Relaxed structures from a DFT study of Al(CH3)2 adsorbed on Mo(110)

They can include metastable forms and reference structures, such as a clean host or a free molecule. Learned potentials proposed many of the starting structures, and made any amorphous part.

A slab (AlC2H6Mo64), relaxed in rev-vdW-DF2 with the first 32 atoms held:
73
Lattice="10.9074 0 0 -3.6358 10.2836 0 0 0 25" pbc="T T F"
Mo 0 0 6
Mo 2.727 0 6
Mo 5.454 0 6
Mo 8.181 0 6
Mo -0.909 2.571 6
Mo 1.818 2.571 6
Mo 4.545 2.571 6
Mo 7.272 2.571 6
Mo -1.818 5.142 6
Mo 0.909 5.142 6
Mo 3.636 5.142 6
Mo 6.363 5.142 6
Mo -2.727 7.713 6
Mo 0 7.713 6
Mo 2.727 7.713 6
Mo 5.454 7.713 6
Mo 0.909 1.285 8.226
Mo 3.636 1.285 8.226
Mo 6.363 1.285 8.226
Mo 9.089 1.285 8.226
Mo 0 3.856 8.226
Mo 2.727 3.856 8.226
Mo 5.454 3.856 8.226
Mo 8.181 3.856 8.226
Mo -0.909 6.427 8.226
Mo 1.818 6.427 8.226
Mo 4.545 6.427 8.226
Mo 7.272 6.427 8.226
Mo -1.818 8.998 8.226
Mo 0.909 8.998 8.226
Mo 3.636 8.998 8.226
Mo 6.363 8.998 8.226
Mo 9.992 2.557 10.436
Mo 0.906 5.14 10.449
Mo 2.734 7.726 10.434
Mo 2.728 0.001 10.466
Mo 5.451 0.005 10.467
Mo 8.181 0.002 10.457
Mo 1.823 2.564 10.461
Mo 4.528 2.57 10.463
Mo 7.261 2.576 10.474
Mo 3.642 5.135 10.462
Mo 6.362 5.142 10.467
Mo 9.073 5.146 10.471
Mo -2.719 7.721 10.461
Mo -0.004 7.72 10.462
Mo 5.464 7.713 10.467
Mo -3.631 10.28 10.464
Mo 0.929 1.283 12.605
Mo 3.642 1.302 12.61
Mo 6.382 1.268 12.598
Mo 9.089 1.29 12.593
Mo -0.023 3.825 12.585
Mo 8.203 3.837 12.627
Mo 5.445 3.9 12.645
Mo -0.876 6.42 12.644
Mo 7.239 6.418 12.643
Mo 1.832 6.458 12.591
Mo 4.495 6.455 12.602
Mo -1.826 8.988 12.609
Mo 0.882 9.01 12.611
Mo 3.625 8.992 12.595
Mo 6.357 8.981 12.608
Mo 2.728 3.882 12.656
C 6.992 4.712 14.349
Al 0.91 5.129 14.688
H 6.017 4.312 14.754
H 7.046 5.765 14.752
H 7.783 4.157 14.913
C 0.88 5.159 16.654
H 0.123 5.868 17.021
H 0.644 4.162 17.055
H 1.859 5.467 17.053

A slab (AlC2H6Mo64), relaxed in rev-vdW-DF2 with the first 32 atoms held:
73
Lattice="10.9074 0 0 -3.6358 10.2836 0 0 0 25" pbc="T T F"
Mo 0 0 6
Mo 2.727 0 6
Mo 5.454 0 6
Mo 8.181 0 6
Mo -0.909 2.571 6
Mo 1.818 2.571 6
Mo 4.545 2.571 6
Mo 7.272 2.571 6
Mo -1.818 5.142 6
Mo 0.909 5.142 6
Mo 3.636 5.142 6
Mo 6.363 5.142 6
Mo -2.727 7.713 6
Mo 0 7.713 6
Mo 2.727 7.713 6
Mo 5.454 7.713 6
Mo 0.909 1.285 8.226
Mo 3.636 1.285 8.226
Mo 6.363 1.285 8.226
Mo 9.089 1.285 8.226
Mo 0 3.856 8.226
Mo 2.727 3.856 8.226
Mo 5.454 3.856 8.226
Mo 8.181 3.856 8.226
Mo -0.909 6.427 8.226
Mo 1.818 6.427 8.226
Mo 4.545 6.427 8.226
Mo 7.272 6.427 8.226
Mo -1.818 8.998 8.226
Mo 0.909 8.998 8.226
Mo 3.636 8.998 8.226
Mo 6.363 8.998 8.226
Mo 0.901 5.13 10.442
Mo 8.18 0.003 10.46
Mo 1.82 2.567 10.463
Mo 4.545 2.569 10.458
Mo 7.268 2.578 10.459
Mo 9.994 2.565 10.465
Mo 3.638 5.14 10.466
Mo 6.36 5.146 10.463
Mo 9.086 5.143 10.46
Mo -0.007 7.711 10.458
Mo 2.726 7.715 10.456
Mo 5.444 7.72 10.473
Mo 8.177 7.713 10.456
Mo -3.629 10.282 10.463
Mo -0.903 10.28 10.464
Mo 1.828 10.277 10.467
Mo 0.914 1.29 12.602
Mo 3.635 1.282 12.604
Mo 6.357 1.308 12.594
Mo 9.101 1.307 12.577
Mo 2.74 3.845 12.612
Mo 0.007 3.865 12.593
Mo 5.452 3.854 12.603
Mo 8.178 3.865 12.601
Mo -0.922 6.443 12.6
Mo 1.803 6.388 12.589
Mo 4.524 6.406 12.61
Mo 7.267 6.418 12.606
Mo -1.807 9 12.604
Mo 0.915 8.984 12.619
Mo 6.407 8.995 12.579
Mo 3.635 9.031 12.728
H 4.794 9.715 14.668
Al 2.548 7.74 14.785
C 4.077 9.059 15.211
H 4.711 8.358 15.78
H 3.558 9.736 15.91
H 1.111 6.298 16.379
C 1.864 7.087 16.512
H 2.685 6.686 17.128
H 1.396 7.917 17.067

A slab (AlC2H6Mo64), relaxed in rev-vdW-DF2 with the first 32 atoms held:
73
Lattice="10.9074 0 0 -3.6358 10.2836 0 0 0 25" pbc="T T F"
Mo 0 0 6
Mo 2.727 0 6
Mo 5.454 0 6
Mo 8.181 0 6
Mo -0.909 2.571 6
Mo 1.818 2.571 6
Mo 4.545 2.571 6
Mo 7.272 2.571 6
Mo -1.818 5.142 6
Mo 0.909 5.142 6
Mo 3.636 5.142 6
Mo 6.363 5.142 6
Mo -2.727 7.713 6
Mo 0 7.713 6
Mo 2.727 7.713 6
Mo 5.454 7.713 6
Mo 0.909 1.285 8.226
Mo 3.636 1.285 8.226
Mo 6.363 1.285 8.226
Mo 9.089 1.285 8.226
Mo 0 3.856 8.226
Mo 2.727 3.856 8.226
Mo 5.454 3.856 8.226
Mo 8.181 3.856 8.226
Mo -0.909 6.427 8.226
Mo 1.818 6.427 8.226
Mo 4.545 6.427 8.226
Mo 7.272 6.427 8.226
Mo -1.818 8.998 8.226
Mo 0.909 8.998 8.226
Mo 3.636 8.998 8.226
Mo 6.363 8.998 8.226
Mo 0.011 0.01 10.435
Mo 3.626 5.13 10.435
Mo 5.454 7.716 10.449
Mo 8.171 0.014 10.471
Mo 1.816 2.57 10.457
Mo 4.547 2.561 10.467
Mo 7.271 2.571 10.467
Mo 9.991 2.579 10.474
Mo 0.903 5.143 10.467
Mo 6.371 5.138 10.463
Mo -1.823 5.158 10.463
Mo -2.718 7.71 10.461
Mo 0 7.712 10.466
Mo 2.719 7.715 10.462
Mo -0.903 10.28 10.464
Mo 1.813 10.274 10.461
Mo 0.904 1.284 12.593
Mo 3.651 1.296 12.608
Mo 6.361 1.319 12.643
Mo 9.116 1.271 12.627
Mo 0.023 3.844 12.598
Mo 8.136 3.85 12.645
Mo 2.729 3.869 12.595
Mo 5.411 3.895 12.602
Mo -0.922 6.416 12.61
Mo 1.798 6.448 12.611
Mo 4.521 6.404 12.592
Mo -1.809 8.98 12.605
Mo 0.916 9.01 12.609
Mo 3.655 8.969 12.644
Mo 6.385 9.031 12.584
Mo 7.249 6.417 12.655
C 7.888 2.121 14.35
Al 5.477 7.712 14.688
H 6.913 1.719 14.752
H 7.939 3.173 14.754
H 8.675 1.562 14.914
C 5.453 7.716 16.654
H 4.717 6.991 17.034
H 5.187 8.711 17.043
H 6.442 7.446 17.055

A slab (AlC2H6Mo64), relaxed in rev-vdW-DF2 with the first 32 atoms held:
73
Lattice="10.9074 0 0 -3.6358 10.2836 0 0 0 25" pbc="T T F"
Mo 0 0 6
Mo 2.727 0 6
Mo 5.454 0 6
Mo 8.181 0 6
Mo -0.909 2.571 6
Mo 1.818 2.571 6
Mo 4.545 2.571 6
Mo 7.272 2.571 6
Mo -1.818 5.142 6
Mo 0.909 5.142 6
Mo 3.636 5.142 6
Mo 6.363 5.142 6
Mo -2.727 7.713 6
Mo 0 7.713 6
Mo 2.727 7.713 6
Mo 5.454 7.713 6
Mo 0.909 1.285 8.226
Mo 3.636 1.285 8.226
Mo 6.363 1.285 8.226
Mo 9.089 1.285 8.226
Mo 0 3.856 8.226
Mo 2.727 3.856 8.226
Mo 5.454 3.856 8.226
Mo 8.181 3.856 8.226
Mo -0.909 6.427 8.226
Mo 1.818 6.427 8.226
Mo 4.545 6.427 8.226
Mo 7.272 6.427 8.226
Mo -1.818 8.998 8.226
Mo 0.909 8.998 8.226
Mo 3.636 8.998 8.226
Mo 6.363 8.998 8.226
Mo -2.719 7.725 10.443
Mo -0.002 0.004 10.463
Mo 2.732 0.006 10.465
Mo 8.18 0.002 10.459
Mo 1.811 2.573 10.463
Mo 4.545 2.568 10.46
Mo 7.261 2.577 10.468
Mo 9.993 2.575 10.464
Mo -1.811 5.143 10.458
Mo 0.912 5.142 10.456
Mo 3.646 5.135 10.473
Mo 6.364 5.139 10.456
Mo 0.004 7.712 10.46
Mo 2.729 7.709 10.463
Mo 5.452 7.714 10.466
Mo 1.822 10.277 10.459
Mo 0.904 1.282 12.602
Mo 3.624 1.264 12.577
Mo 6.368 1.263 12.594
Mo 9.09 1.289 12.604
Mo -0.011 3.855 12.604
Mo 2.683 3.861 12.579
Mo 8.174 3.87 12.62
Mo -0.897 6.411 12.6
Mo 1.823 6.437 12.606
Mo 4.565 6.449 12.609
Mo 7.286 6.467 12.589
Mo -1.825 8.99 12.593
Mo 0.911 8.989 12.601
Mo 3.638 9.001 12.603
Mo 6.35 9.01 12.612
Mo 5.456 3.824 12.727
H 4.277 3.155 14.665
Al 6.547 5.109 14.785
C 4.999 3.807 15.207
H 4.37 4.517 15.77
H 5.508 3.128 15.911
H 8.003 6.523 16.387
C 7.229 5.755 16.516
H 7.667 4.916 17.081
H 6.411 6.181 17.119
